Relaxed point defects in LaAsO3 (P21/m)

Each is one defect in a periodic cell, named by the atoms that it adds and removes. Nearby atoms may have rearranged, and its site needn't be the most stable one. Unless it was free, the lattice is the bulk crystal's, which may come from another functional.

O in place of one La atom (As12La11O37, charge -1), loosely relaxed in r2SCAN:
60
Lattice="6.116 -5.3209 -6.0034 6.116 5.3209 -6.0034 7.2146 -5.3209 5.9991" pbc="T T T"
O 12.429 -0.15 -8.188
O 12.539 -2.703 -7.936
La 10.342 -1.411 -7.769
As 8.317 -4.011 -7.115
O 10.036 -3.991 -6.972
As 17.21 -3.999 -6.829
As 7.707 1.319 -6.782
As 12.712 -3.991 -6.732
O 14.473 -3.961 -6.542
O 7.67 -4.099 -5.62
O 11.107 -1.562 -5.31
O 6.693 -1.062 -5.315
O 6.681 3.67 -5.294
As 8.4 -1.4 -5.051
As 12.849 -1.387 -5.109
La 10.637 -3.999 -4.199
La 15.169 -4.011 -4.081
La 6.394 1.329 -4.056
O 12.915 0.011 -4.022
La 10.707 1.33 -4.049
O 4.3 -0.004 -3.902
O 8.646 -0.004 -3.937
O 8.65 2.644 -3.922
O 4.252 2.655 -3.911
O 13.083 -5.376 -3.82
O 17.075 -5.445 -3.775
O 13.114 -2.588 -3.834
O 8.77 -5.468 -3.723
O 8.767 -2.543 -3.746
O 6.289 -2.524 -2.277
O 15.211 -7.982 -2.134
O 10.907 -5.296 -1.979
O 10.936 -2.679 -1.99
O 10.692 -7.977 -1.936
O 15.167 -5.311 -1.881
O 15.152 -2.688 -1.874
O 6.453 0.03 -1.923
O 10.682 -0.008 -1.946
La 4.229 -1.275 -1.775
La 8.618 -1.331 -1.751
La 13.058 -1.184 -1.753
La 13.04 -6.794 -1.73
La 8.619 -6.673 -1.737
As 6.364 -3.974 -1.434
O 12.785 -9.322 -1.282
As 11.136 -3.985 -0.86
O 12.986 -4.027 -0.78
O 7.901 -3.922 -0.657
O 4.924 -3.951 -0.491
O 9.468 -6.205 0.604
O 9.46 -1.674 0.624
O 4.98 -1.079 0.697
As 6.72 -1.255 0.901
As 11.168 -6.64 0.964
As 2.271 -1.271 0.962
As 11.184 -1.317 0.971
La 8.957 -3.966 1.613
O 6.794 -2.649 1.991
O 10.884 -7.832 2.207
O 9.124 -5.326 3.812

O in place of one La atom (As12La11O37, charge -3), loosely relaxed in r2SCAN:
60
Lattice="6.116 -5.3209 -6.0034 6.116 5.3209 -6.0034 7.2146 -5.3209 5.9991" pbc="T T T"
O 12.542 -2.686 -7.994
O 12.43 -0.055 -7.88
La 10.376 -1.265 -7.783
As 8.337 -4.006 -7.079
As 17.183 -3.989 -6.936
O 10.038 -3.99 -6.823
As 12.692 -3.99 -6.807
As 8.163 1.326 -6.779
O 9.944 1.325 -6.692
O 14.446 -3.977 -6.558
O 7.563 -4.078 -5.641
O 11.115 -1.364 -5.281
O 6.676 -1.112 -5.308
O 6.671 3.747 -5.288
As 8.402 -1.393 -5.098
As 12.868 -1.372 -5.094
La 6.405 1.337 -4.218
La 10.732 1.341 -4.195
La 10.672 -3.998 -4.135
La 15.172 -3.996 -4.078
O 8.636 0.006 -3.997
O 8.637 2.65 -3.999
O 13.023 -5.348 -3.857
O 4.258 -0.023 -3.948
O 4.237 2.682 -3.945
O 8.798 -5.46 -3.777
O 17.145 -5.39 -3.829
O 13.03 -2.627 -3.845
O 8.784 -2.535 -3.802
O 15.275 -7.977 -2.108
O 10.667 -7.973 -2.047
O 10.867 -5.307 -1.979
O 10.868 -2.67 -1.986
O 6.436 0.026 -1.989
O 10.668 -0.003 -2.049
O 15.168 -5.31 -1.948
O 15.168 -2.674 -1.941
O 6.31 -2.605 -1.894
La 8.596 -6.612 -1.775
La 4.258 -1.396 -1.78
La 8.596 -1.378 -1.777
La 13.074 -6.719 -1.731
La 13.08 -1.25 -1.724
O 12.759 -9.3 -1.35
As 6.498 -3.984 -0.844
As 11.035 -3.987 -0.822
O 8.287 -3.977 -0.725
O 12.778 -3.993 -0.65
O 9.448 -6.383 0.634
O 9.448 -1.569 0.638
O 4.999 -1.308 0.717
As 11.181 -6.689 0.93
As 2.28 -1.255 0.912
As 6.752 -1.288 0.904
As 11.186 -1.285 0.935
La 9.09 -3.986 1.647
O 6.931 -5.337 2.032
O 6.939 -2.638 2.032
O 11.012 -7.903 2.17
O 9.177 -5.328 3.851

O in place of one La atom (As12La11O37, charge -5), loosely relaxed in r2SCAN:
60
Lattice="6.116 -5.3209 -6.0034 6.116 5.3209 -6.0034 7.2146 -5.3209 5.9991" pbc="T T T"
O 10.007 -0.098 -9.735
O 12.604 -2.689 -7.949
O 12.414 -0.097 -7.851
La 10.311 -1.369 -7.671
As 17.161 -4.088 -6.901
As 8.071 -4.059 -6.779
As 12.675 -4.013 -6.781
As 8.201 1.206 -6.736
O 9.971 1.124 -6.626
O 14.417 -4.15 -6.536
O 9.843 -3.78 -6.539
O 7.269 -2.799 -5.824
O 6.742 3.798 -5.293
O 11.161 -1.468 -5.246
O 6.631 -0.665 -5.195
As 8.282 -1.354 -5.103
As 12.92 -1.391 -5.113
La 10.727 -3.917 -4.18
La 6.432 1.421 -4.198
La 15.217 -4.142 -4.097
O 4.273 -0.025 -4.076
La 10.701 1.23 -4.14
O 8.743 -5.316 -3.958
O 12.995 -0.035 -3.994
O 13.089 -5.406 -3.884
O 13.163 -2.651 -3.878
O 4.254 2.666 -3.891
O 8.712 2.739 -3.946
O 8.772 -2.487 -3.818
O 8.611 0.067 -3.788
O 15.236 -8.242 -2.199
O 10.816 -2.662 -2.052
O 10.682 -8.039 -1.978
O 10.938 -5.297 -1.994
O 6.265 -2.634 -1.961
O 10.668 -0.061 -2.028
O 6.281 0.043 -1.968
O 15.165 -5.446 -1.897
O 15.297 -2.846 -1.947
La 4.141 -1.352 -1.899
La 8.62 -6.495 -1.826
La 8.574 -1.374 -1.788
La 13.301 -1.286 -1.759
La 13.177 -6.91 -1.683
O 12.758 -9.462 -1.266
As 6.488 -3.973 -0.874
As 11.068 -3.932 -0.859
O 8.288 -4.006 -0.798
O 12.806 -3.747 -0.721
O 9.527 -6.442 0.463
O 9.468 -1.48 0.702
O 4.979 -1.218 0.692
As 11.244 -6.73 0.84
As 6.722 -1.366 0.914
As 2.36 -1.268 0.851
As 11.214 -1.293 0.987
La 9.158 -4.132 1.751
O 11.028 -7.932 2.083
O 6.807 -2.688 2.083
O 9.258 -5.64 3.473

O in place of one La atom (As12La11O37, charge -2, atomic moments summing to 0.8 μB), loosely relaxed in r2SCAN:
60
Lattice="6.116 -5.3209 -6.0034 6.116 5.3209 -6.0034 7.2146 -5.3209 5.9991" pbc="T T T"
O 12.539 -2.696 -8.004
O 12.403 -0.099 -7.938
La 10.321 -1.357 -7.776
As 8.29 -4.001 -7.085
O 10.008 -3.996 -6.904
As 17.251 -3.989 -6.898
As 12.701 -3.995 -6.813
As 8.241 1.326 -6.745
O 14.466 -3.987 -6.587
O 10.038 1.315 -6.61
O 7.615 -4.056 -5.604
O 11.106 -1.499 -5.298
O 6.673 -1.09 -5.293
O 6.668 3.739 -5.279
As 8.388 -1.405 -5.056
As 12.861 -1.421 -5.116
La 6.393 1.332 -4.225
La 10.618 -3.99 -4.141
La 15.201 -3.996 -4.062
La 10.748 1.34 -4.139
O 8.662 0.008 -3.973
O 8.66 2.648 -3.972
O 4.236 0.001 -3.94
O 4.221 2.665 -3.938
O 13.066 -5.358 -3.837
O 17.151 -5.41 -3.802
O 13.086 -2.618 -3.825
O 8.734 -5.458 -3.72
O 8.72 -2.534 -3.737
O 15.229 -7.975 -2.123
O 10.712 -7.979 -2.015
O 10.859 -5.305 -1.991
O 10.856 -2.669 -1.999
O 6.274 -2.572 -1.964
O 6.432 0.028 -2.002
O 10.712 0.004 -2.017
O 15.227 -5.308 -1.904
O 15.239 -2.675 -1.895
La 4.204 -1.308 -1.785
La 8.644 -1.288 -1.754
La 8.641 -6.701 -1.747
La 13.067 -6.683 -1.723
La 13.074 -1.295 -1.726
O 12.817 -9.307 -1.341
As 6.512 -3.986 -1.064
As 11.03 -3.984 -0.833
O 8.225 -3.971 -0.741
O 12.777 -3.981 -0.678
O 9.446 -6.365 0.635
O 9.446 -1.573 0.646
O 4.989 -1.204 0.701
As 11.18 -6.671 0.938
As 11.186 -1.293 0.948
As 6.745 -1.244 0.883
As 2.266 -1.249 0.952
La 9.064 -3.982 1.627
O 6.87 -5.321 1.932
O 6.888 -2.653 1.945
O 11.012 -7.879 2.185
O 9.121 -5.325 3.845

O in place of one La atom (As12La11O37, charge -4, atomic moments summing to 0.8 μB), loosely relaxed in r2SCAN:
60
Lattice="6.116 -5.3209 -6.0034 6.116 5.3209 -6.0034 7.2146 -5.3209 5.9991" pbc="T T T"
O 9.965 -0.103 -9.77
O 12.623 -2.706 -7.96
O 12.421 -0.099 -7.869
La 10.326 -1.33 -7.705
As 17.201 -4.098 -6.903
As 8.141 -4.024 -6.941
As 12.69 -4.02 -6.78
As 8.188 1.271 -6.752
O 9.963 1.211 -6.657
O 9.872 -3.826 -6.607
O 14.435 -4.163 -6.532
O 7.254 -2.888 -5.88
O 11.157 -1.433 -5.254
O 6.738 3.817 -5.324
O 6.633 -0.738 -5.217
As 8.309 -1.36 -5.114
As 12.918 -1.408 -5.117
La 10.709 -3.937 -4.182
La 10.72 1.238 -4.154
La 6.434 1.389 -4.199
La 15.198 -4.099 -4.085
O 4.221 -0.026 -3.982
O 8.708 2.727 -3.96
O 13.091 -5.417 -3.859
O 8.735 -5.338 -3.929
O 13.106 -2.674 -3.875
O 4.292 2.674 -3.911
O 8.767 -2.515 -3.841
O 8.629 0.042 -3.84
O 15.29 -8.13 -2.256
O 10.715 -8.049 -1.978
O 10.92 -5.316 -1.996
O 15.243 -2.759 -1.951
O 10.812 -2.684 -2.035
O 10.668 -0.072 -2.033
O 6.318 0.024 -1.966
O 15.156 -5.38 -1.906
O 6.277 -2.646 -1.949
La 8.621 -6.524 -1.815
La 4.219 -1.395 -1.824
La 8.574 -1.387 -1.802
La 13.165 -6.882 -1.67
La 13.136 -1.348 -1.736
As 6.489 -3.996 -0.867
O 8.287 -4.01 -0.784
As 11.045 -3.972 -0.849
O 12.782 -3.785 -0.694
O 9.49 -6.413 0.536
O 9.475 -1.58 0.68
O 4.997 -1.236 0.696
As 11.214 -6.707 0.895
As 6.743 -1.357 0.919
As 2.352 -1.265 0.855
As 11.211 -1.303 0.967
La 9.131 -4.055 1.679
O 6.95 -5.384 2.012
O 11.007 -7.919 2.131
O 6.841 -2.698 2.068
O 9.226 -5.399 3.801
O 6.675 -4.196 4.689

O in place of one As atom (As11La12O37, charge +1), loosely relaxed in r2SCAN:
60
Lattice="6.116 -5.3209 -6.0034 6.116 5.3209 -6.0034 7.2146 -5.3209 5.9991" pbc="T T T"
O 10.381 -0.014 -9.89
O 12.427 -2.642 -8.079
La 10.289 -1.232 -7.735
As 12.641 -3.993 -6.927
As 17.128 -4.002 -6.902
As 8.15 1.331 -6.871
As 8.216 -3.986 -6.778
O 14.406 -3.995 -6.849
O 9.982 -3.963 -6.691
O 9.911 1.344 -6.686
O 6.645 -1.36 -5.268
O 11.129 -1.218 -5.336
O 6.641 3.919 -5.276
As 12.895 -1.31 -5.164
As 8.407 -1.323 -5.099
La 10.785 -3.999 -4.377
La 15.191 -3.99 -4.262
La 10.788 1.321 -4.284
La 6.358 -3.982 -4.169
La 6.236 1.332 -4.189
O 13.027 -5.343 -3.973
O 13.008 -2.642 -3.997
O 4.048 -0.043 -3.958
O 4.052 2.693 -3.958
O 8.573 -5.362 -3.932
O 4.25 -2.658 -3.885
O 8.613 -2.634 -3.911
O 8.57 0.004 -3.937
O 8.603 2.645 -3.927
O 10.828 -5.363 -2.211
O 10.856 -2.632 -2.183
O 10.837 -8.006 -2.077
O 15.206 -5.304 -2.051
O 15.19 -2.682 -2.058
O 6.305 -0.017 -2.077
O 10.814 0.016 -2.091
O 15.232 -7.983 -1.951
O 6.44 -5.158 -1.898
O 6.437 -2.81 -1.895
La 8.651 -6.76 -1.787
La 13.09 -6.728 -1.791
La 13.091 -1.254 -1.796
La 8.651 -1.225 -1.786
La 4.172 -1.432 -1.738
As 10.918 -4.007 -1.187
O 6.596 -3.987 -1.043
O 12.784 -9.351 -0.775
O 12.468 -4.043 -0.503
O 9.472 -4.007 -0.346
O 9.437 -6.926 0.713
O 5.01 -1.374 0.668
O 9.44 -1.069 0.718
As 6.778 -1.338 0.844
As 11.186 -6.715 0.894
As 2.287 -1.366 0.898
As 11.189 -1.275 0.894
O 6.97 -5.323 2.029
La 9.091 -3.992 1.999
O 6.947 -2.661 2.015
O 9.139 -5.321 4.064

O in place of one As atom (As11La12O37, charge +3), loosely relaxed in r2SCAN:
60
Lattice="6.116 -5.3209 -6.0034 6.116 5.3209 -6.0034 7.2146 -5.3209 5.9991" pbc="T T T"
O 10.389 -0.029 -9.889
O 12.427 -2.631 -8.092
La 10.242 -1.297 -7.745
As 12.641 -3.978 -6.944
O 14.411 -3.976 -6.857
As 17.137 -4.002 -6.891
As 8.178 1.342 -6.864
As 8.213 -4 -6.791
O 9.974 -3.953 -6.7
O 9.938 1.353 -6.66
O 6.622 -1.31 -5.351
O 11.094 -1.291 -5.334
O 6.633 3.921 -5.283
As 12.864 -1.333 -5.164
As 8.364 -1.314 -5.06
La 10.781 -3.992 -4.38
La 10.781 1.319 -4.265
La 6.337 -4.033 -4.243
La 15.198 -3.986 -4.231
La 6.229 1.359 -4.196
O 13.038 -5.336 -3.993
O 13.011 -2.652 -3.991
O 8.536 -5.357 -3.91
O 4.313 -2.652 -3.869
O 8.53 -2.637 -3.918
O 4.051 -0.027 -3.944
O 8.564 0.014 -3.936
O 8.613 2.644 -3.917
O 10.841 -5.363 -2.211
O 10.824 -2.627 -2.198
O 10.865 -7.999 -2.055
O 15.228 -2.673 -2.054
O 6.32 -0.022 -2.073
O 10.821 0.015 -2.07
O 15.245 -5.312 -2.029
O 15.224 -7.988 -1.945
O 6.455 -5.145 -1.884
O 6.546 -2.862 -1.897
La 8.693 -6.779 -1.765
La 13.092 -6.684 -1.821
La 13.084 -1.3 -1.807
La 8.673 -1.188 -1.754
La 4.147 -1.379 -1.734
As 10.895 -3.999 -1.195
O 6.721 -4.006 -1.111
O 12.786 -9.36 -0.728
O 12.449 -3.997 -0.515
O 9.442 -4.017 -0.346
O 5.004 -1.33 0.65
O 9.481 -6.944 0.726
O 9.44 -1.037 0.688
As 6.761 -1.331 0.845
As 11.214 -6.706 0.939
As 2.274 -1.362 0.932
As 11.177 -1.291 0.914
O 6.926 -5.338 2.019
La 9.052 -4.02 1.977
O 6.921 -2.663 1.992
O 11.223 -2.64 2.047
O 9.144 -5.335 4.06

O in place of one As atom (As11La12O37, charge -1), loosely relaxed in r2SCAN:
60
Lattice="6.116 -5.3209 -6.0034 6.116 5.3209 -6.0034 7.2146 -5.3209 5.9991" pbc="T T T"
O 10.384 0.014 -9.866
O 12.399 -2.615 -8.084
O 12.476 0.023 -7.95
La 10.309 -1.234 -7.749
As 17.115 -3.964 -6.956
As 12.654 -3.885 -6.866
As 8.175 1.311 -6.882
As 8.2 -4.038 -6.772
O 14.413 -3.88 -6.788
O 9.973 -4.026 -6.676
O 9.941 1.241 -6.694
O 6.648 -1.357 -5.37
O 11.098 -1.422 -5.274
O 6.657 3.816 -5.291
As 12.874 -1.422 -5.151
As 8.402 -1.293 -5.167
La 10.78 -3.94 -4.365
La 10.823 1.302 -4.305
La 15.178 -3.96 -4.247
La 6.273 1.408 -4.191
O 12.966 -5.41 -3.998
La 6.373 -3.868 -3.957
O 4.114 -2.648 -3.959
O 8.661 -2.619 -4.01
O 13.06 -0.093 -3.982
O 4.167 -0.013 -3.968
O 8.513 0.01 -3.976
O 8.559 -5.349 -3.912
O 8.615 2.654 -3.913
O 13.027 -2.706 -3.834
O 6.437 -2.441 -2.251
O 10.816 -2.564 -2.234
O 10.833 -7.952 -2.119
O 10.791 -5.288 -2.141
O 15.178 -5.308 -2.082
O 10.762 0.056 -2.131
O 15.24 -8.031 -1.954
O 15.253 -2.688 -2.033
O 6.336 0.118 -2.01
La 13.086 -6.779 -1.818
La 4.379 -1.466 -1.779
La 8.488 -1.267 -1.844
La 13.082 -1.278 -1.779
La 8.508 -6.621 -1.726
As 10.924 -3.893 -1.184
O 12.774 -9.325 -0.889
O 6.87 -4.925 -0.621
O 12.484 -3.893 -0.525
O 9.522 -3.766 -0.296
O 9.413 -6.656 0.735
O 5.035 -1.575 0.667
O 9.412 -0.937 0.741
As 6.792 -1.416 0.834
As 11.179 -6.659 0.863
As 2.301 -1.361 0.911
As 11.148 -1.218 0.902
La 9.086 -4.102 1.991
O 7.013 -2.727 2.014
O 11.22 -2.59 2.033
O 9.121 -5.358 4.052

O in place of one As atom (As11La12O37, charge -3), loosely relaxed in r2SCAN:
60
Lattice="6.116 -5.3209 -6.0034 6.116 5.3209 -6.0034 7.2146 -5.3209 5.9991" pbc="T T T"
O 10.128 0.083 -9.861
O 12.699 -0.194 -8.556
O 12.561 -2.647 -7.964
O 8.095 -2.633 -7.885
La 10.734 -0.879 -7.701
As 17.113 -3.98 -6.928
As 8.085 1.397 -6.917
O 14.41 -4.195 -6.755
As 8.284 -4.006 -6.757
As 12.666 -3.988 -6.841
O 9.834 1.29 -6.766
O 10.039 -4.139 -6.671
O 6.667 -1.124 -5.378
O 6.718 3.992 -5.383
As 12.802 -1.002 -5.253
As 8.433 -1.194 -5.201
O 11.095 -1.568 -5.119
La 10.91 -3.855 -4.339
La 10.802 1.325 -4.299
La 15.041 -3.91 -4.247
La 6.263 1.447 -4.186
O 12.969 -5.444 -4.121
O 8.824 -5.326 -4.05
La 6.421 -3.899 -4.076
O 8.611 -2.568 -4.091
O 4.22 -2.635 -3.977
O 8.551 2.694 -3.969
O 8.564 0.06 -3.941
O 4.216 2.769 -3.881
O 13.041 -2.804 -3.687
O 10.96 -5.31 -2.189
O 6.476 -2.486 -2.246
O 10.753 -7.976 -2.095
O 14.941 -5.202 -2.071
O 10.618 -2.611 -2.107
O 15.3 -2.608 -2.086
O 10.881 0.034 -2.109
O 6.264 0.109 -2.082
La 8.553 -6.587 -1.898
La 8.433 -1.298 -1.886
La 13.081 -6.77 -1.782
La 4.375 -1.507 -1.809
La 13.094 -1.34 -1.843
As 10.851 -3.981 -1.143
O 12.765 -9.144 -0.781
O 12.362 -3.797 -0.412
O 9.393 -4.227 -0.334
O 6.066 -4.832 -0.021
O 5.051 -1.687 0.63
O 9.421 -6.936 0.651
As 11.149 -6.687 0.837
As 6.799 -1.51 0.807
O 9.406 -1.382 0.761
As 2.361 -1.329 0.819
As 11.153 -1.224 0.955
O 11.262 -5.334 1.992
La 9.172 -3.92 2.067
O 7.019 -2.714 2.097
O 7.096 -5.402 2.209
O 9.132 -5.283 4.044

O in place of one As atom (As11La12O37, charge -5), loosely relaxed in r2SCAN:
60
Lattice="6.116 -5.3209 -6.0034 6.116 5.3209 -6.0034 7.2146 -5.3209 5.9991" pbc="T T T"
O 12.526 -0.169 -8.749
O 8.109 2.674 -7.955
O 12.661 -2.607 -7.867
La 10.7 -0.978 -7.737
As 17.037 -3.898 -6.96
As 8.31 -4.009 -6.926
As 12.705 -3.977 -6.754
As 8.133 1.31 -6.843
O 10.058 -4.121 -6.713
O 9.897 1.184 -6.746
O 14.424 -4.23 -6.517
O 12.257 0.217 -6.13
O 6.697 -1.295 -5.422
O 6.78 4.153 -5.412
As 8.459 -1.308 -5.19
As 12.778 -1.192 -5.15
O 11.051 -1.646 -4.977
La 10.817 1.232 -4.315
La 6.293 -3.859 -4.219
La 15.067 -3.932 -4.151
La 6.399 1.464 -4.16
La 10.915 -3.891 -4.127
O 8.602 -2.668 -4.058
O 8.573 2.678 -4.06
O 12.934 -5.526 -4.045
O 8.894 -5.329 -4.03
O 4.29 0.025 -3.967
O 8.583 -0.045 -3.955
O 17.263 -5.226 -3.916
O 13.08 -0.126 -3.763
O 4.358 2.806 -3.839
O 13.1 -2.857 -3.612
O 6.29 -2.469 -2.389
O 10.766 -7.93 -2.167
O 15.318 -8.005 -2.091
O 15.004 -5.253 -2.057
O 10.79 0.068 -2.068
O 10.809 -2.582 -1.97
O 6.369 0.118 -2
O 11.003 -5.203 -1.95
La 13.056 -6.771 -1.812
La 8.419 -6.061 -1.764
La 8.455 -1.619 -1.805
La 4.349 -1.409 -1.832
La 13.078 -1.395 -1.747
O 8.689 -3.888 -0.985
O 12.706 -9.133 -0.777
As 10.935 -3.88 -0.77
O 12.747 -3.695 -0.523
O 5.04 -1.741 0.608
O 9.428 -6.336 0.674
As 11.175 -6.555 0.826
O 9.423 -1.557 0.829
As 6.772 -1.537 0.805
As 2.415 -1.291 0.808
As 11.162 -1.271 0.965
La 9.115 -4.008 1.754
O 11.179 -7.901 1.965
O 6.988 -2.803 2.025
O 9.199 -5.301 3.878

O in place of one As atom (As11La12O37, charge +2, atomic moments summing to 0.9 μB), loosely relaxed in r2SCAN:
60
Lattice="6.116 -5.3209 -6.0034 6.116 5.3209 -6.0034 7.2146 -5.3209 5.9991" pbc="T T T"
O 10.425 -0.031 -9.864
O 12.431 -2.638 -8.083
La 10.23 -1.322 -7.741
As 12.648 -3.995 -6.939
O 14.421 -3.996 -6.863
As 17.147 -4.002 -6.882
As 8.184 1.331 -6.861
As 8.213 -3.986 -6.791
O 9.979 -3.956 -6.715
O 9.947 1.358 -6.676
O 11.122 -1.248 -5.358
O 6.639 -1.363 -5.281
O 6.638 3.899 -5.309
As 12.887 -1.325 -5.17
As 8.398 -1.337 -5.078
La 10.785 -3.998 -4.378
La 6.334 -3.973 -4.286
La 10.783 1.32 -4.272
La 15.193 -3.991 -4.241
La 6.233 1.327 -4.189
O 13.032 -5.333 -3.967
O 13.003 -2.649 -3.996
O 4.032 -0.03 -3.957
O 4.038 2.679 -3.956
O 8.499 -5.361 -3.888
O 4.28 -2.644 -3.856
O 8.568 -2.638 -3.878
O 8.582 0.005 -3.941
O 8.617 2.642 -3.933
O 10.814 -5.365 -2.22
O 10.848 -2.63 -2.184
O 10.85 -8.012 -2.061
O 6.308 -0.026 -2.08
O 10.831 0.02 -2.075
O 15.225 -7.982 -1.957
O 15.236 -5.307 -2.041
O 15.208 -2.68 -2.046
O 6.482 -5.108 -1.878
O 6.471 -2.847 -1.863
La 8.7 -6.829 -1.768
La 13.087 -6.695 -1.808
La 13.092 -1.285 -1.813
La 8.703 -1.165 -1.772
La 4.114 -1.351 -1.74
As 10.893 -4.01 -1.192
O 6.624 -3.985 -1.092
O 12.802 -9.346 -0.762
O 12.441 -4.054 -0.5
O 9.437 -4.01 -0.367
O 9.444 -6.943 0.73
O 5.003 -1.32 0.651
O 9.455 -1.053 0.737
As 6.77 -1.314 0.838
As 11.19 -6.714 0.91
As 2.273 -1.35 0.925
As 11.203 -1.28 0.909
O 6.953 -5.328 2.011
La 9.062 -3.992 1.985
O 6.923 -2.655 1.993
O 9.136 -5.322 4.059

O in place of one As atom (As11La12O37, charge -2, atomic moments summing to 0.8 μB), loosely relaxed in r2SCAN:
60
Lattice="6.116 -5.3209 -6.0034 6.116 5.3209 -6.0034 7.2146 -5.3209 5.9991" pbc="T T T"
O 12.54 -0.227 -8.812
O 12.691 -2.659 -7.936
La 10.772 -1.002 -7.723
As 17.052 -3.94 -6.899
As 8.175 1.389 -6.86
As 12.707 -4 -6.805
As 8.265 -3.888 -6.825
O 10.026 -3.888 -6.713
O 9.953 1.233 -6.72
O 14.42 -4.327 -6.639
O 12.932 -0.162 -6.333
O 6.631 -1.156 -5.385
O 6.758 3.967 -5.409
As 8.398 -1.187 -5.202
O 11.06 -1.404 -5.057
As 12.825 -1.281 -4.963
La 10.788 -3.848 -4.375
La 15.12 -3.917 -4.176
La 6.371 -3.824 -4.156
La 10.753 1.36 -4.204
La 6.302 1.457 -4.175
O 13.058 -5.414 -4.092
O 8.783 -5.258 -4.094
O 8.593 -2.551 -4.078
O 4.168 -2.633 -4.005
O 8.613 2.737 -3.974
O 17.128 -5.29 -3.854
O 8.54 0.072 -3.944
O 4.298 2.771 -3.821
O 12.985 -2.668 -3.668
O 11.05 -5.254 -2.285
O 6.444 -2.513 -2.227
O 10.731 -7.957 -2.09
O 10.617 -2.591 -2.132
O 6.262 0.123 -2.063
O 10.784 0.058 -2.06
O 15.231 -7.926 -2.031
O 14.928 -5.17 -2.011
O 15.332 -2.606 -2.024
La 8.443 -6.374 -1.893
La 8.432 -1.312 -1.862
La 13.078 -6.745 -1.829
La 4.388 -1.492 -1.829
La 13.086 -1.199 -1.661
As 10.921 -3.962 -1.194
O 12.721 -9.224 -0.781
O 9.492 -4.346 -0.391
O 12.406 -3.726 -0.429
O 5.029 -1.551 0.643
O 9.431 -1.68 0.698
O 9.283 -6.886 0.791
As 11.044 -6.652 0.844
As 6.786 -1.446 0.801
As 2.399 -1.31 0.798
As 11.126 -1.286 0.986
O 11.249 -5.324 1.997
La 9.095 -3.971 1.97
O 6.927 -2.73 2.026
O 6.963 -5.354 2.247
O 9.143 -5.248 4.062

O in place of one As atom (As11La12O37, charge -4, atomic moments summing to 0.8 μB), loosely relaxed in r2SCAN:
60
Lattice="6.116 -5.3209 -6.0034 6.116 5.3209 -6.0034 7.2146 -5.3209 5.9991" pbc="T T T"
O 12.61 -0.199 -8.693
O 12.679 -2.631 -7.878
La 10.729 -0.954 -7.719
As 8.308 -3.98 -6.883
As 17.057 -3.926 -6.935
As 8.102 1.354 -6.865
As 12.708 -4 -6.774
O 10.061 -4.067 -6.699
O 9.855 1.201 -6.726
O 14.43 -4.294 -6.585
O 12.243 0.336 -6.091
O 6.691 -1.271 -5.406
O 6.766 4.101 -5.419
As 8.452 -1.284 -5.191
As 12.79 -1.111 -5.193
O 11.069 -1.595 -5.023
La 10.812 1.265 -4.313
La 6.353 -3.872 -4.167
La 10.917 -3.87 -4.208
La 15.06 -3.892 -4.165
La 6.339 1.468 -4.172
O 12.958 -5.503 -4.066
O 8.869 -5.31 -4.06
O 8.614 -2.631 -4.043
O 4.219 0.031 -3.994
O 8.571 -0.006 -3.962
O 8.564 2.711 -4.01
O 17.249 -5.235 -3.867
O 4.356 2.811 -3.82
O 13.085 -2.835 -3.629
O 6.38 -2.482 -2.322
O 15.294 -7.994 -2.068
O 10.732 -7.94 -2.123
O 14.953 -5.218 -2.051
O 10.804 0.061 -2.074
O 10.959 -5.238 -2.032
O 10.739 -2.577 -2.035
O 15.325 -2.622 -1.998
O 6.329 0.118 -2.035
La 8.515 -6.33 -1.871
La 13.061 -6.77 -1.814
La 8.46 -1.46 -1.838
La 4.365 -1.43 -1.829
La 13.054 -1.374 -1.767
As 10.8 -3.908 -0.911
O 12.719 -9.15 -0.78
O 8.923 -4.012 -0.808
O 12.572 -3.72 -0.48
O 5.049 -1.707 0.605
O 9.429 -6.507 0.678
As 11.186 -6.598 0.825
O 9.44 -1.6 0.805
As 6.788 -1.528 0.806
As 2.401 -1.299 0.797
As 11.161 -1.26 0.985
La 9.105 -4.033 1.844
O 11.282 -7.919 1.992
O 6.982 -2.783 2.043
O 7.006 -5.428 2.241
O 9.2 -5.295 3.944

La in place of one O atom (As12La13O35, charge +1), loosely relaxed in r2SCAN:
60
Lattice="6.116 -5.3209 -6.0034 6.116 5.3209 -6.0034 7.2146 -5.3209 5.9991" pbc="T T T"
O 10.318 0.018 -9.88
O 12.397 -2.601 -8.063
O 8.147 -2.733 -7.919
La 10.373 -1.193 -7.738
As 17.17 -3.934 -6.926
As 8.227 1.296 -6.883
As 8.357 -4.08 -6.766
As 12.553 -3.857 -6.838
O 14.401 -3.88 -6.773
O 9.993 1.235 -6.774
O 10.117 -4.042 -6.612
O 6.696 -1.381 -5.439
O 11.12 -1.454 -5.163
As 8.442 -1.225 -5.24
O 6.664 3.928 -5.238
As 12.894 -1.348 -5.061
La 6.092 -3.898 -4.424
La 11.02 -3.96 -4.27
La 10.748 1.337 -4.255
La 15.155 -3.986 -4.174
O 8.781 -2.627 -4.235
La 6.276 1.396 -4.223
O 13.005 -5.453 -3.977
O 8.516 0.01 -3.972
O 8.614 -5.402 -3.894
O 4.254 -0.055 -3.924
O 8.581 2.624 -3.907
O 13.02 -2.761 -3.764
O 13.163 -0.2 -3.71
O 6.521 -2.429 -2.604
La 8.361 -3.76 -2.327
O 10.853 -7.948 -2.098
O 15.21 -5.315 -2.093
O 10.811 0.082 -2.086
O 10.656 -5.22 -1.991
O 15.295 -2.702 -2.033
O 6.317 0.146 -1.987
O 6.545 -5.232 -1.905
O 10.56 -2.637 -1.863
O 2.076 -0.071 -1.943
La 13.173 -6.743 -1.847
La 4.448 -1.551 -1.796
La 8.62 -6.929 -1.668
La 13.136 -1.412 -1.714
La 8.593 -0.743 -1.703
O 12.819 -9.255 -0.839
As 10.948 -3.993 -0.748
O 12.686 -3.891 -0.689
As 6.794 -4.404 -0.216
O 9.441 -6.582 0.737
O 5.019 -1.569 0.735
O 9.415 -1.012 0.699
As 6.785 -1.473 0.831
As 11.199 -6.628 0.854
As 2.315 -1.381 0.908
As 11.157 -1.249 0.894
O 11.281 -7.995 1.986
La 9.164 -4.169 2.032
O 7.079 -2.743 2.048
O 11.264 -2.605 2.021
